Relaxed crystal structures

NaFe2Si2 (I4/mmm), relaxed in r2SCAN:
{"group": "I4/mmm", "cell": {"a": 3.717, "c": 10.6}, "sites": [["Na", "2a", 0, 0, 0], ["Fe", "4d", 0, 0.5, 0.25], ["Si", "4e", 0, 0, 0.3843]]}

CaFe2Si2 (I4/mmm), relaxed in revTPSS:
{"group": "I4/mmm", "cell": {"a": 3.847, "c": 10.047}, "sites": [["Ca", "2a", 0, 0, 0], ["Fe", "4d", 0, 0.5, 0.25], ["Si", "4e", 0, 0, 0.3723]]}

Cu4Al7 (I4/mmm), relaxed in r2SCAN:
{"group": "I4/mmm", "cell": {"a": 2.759, "c": 40.466}, "sites": [["Al", "2a", 0, 0, 0], ["Cu", "4e", 0, 0, 0.4574], ["Al", "4e", 0, 0, 0.0852], ["Al", "4e", 0, 0, 0.3618], ["Cu", "4e", 0, 0, 0.181], ["Al", "4e", 0, 0, 0.2764]]}
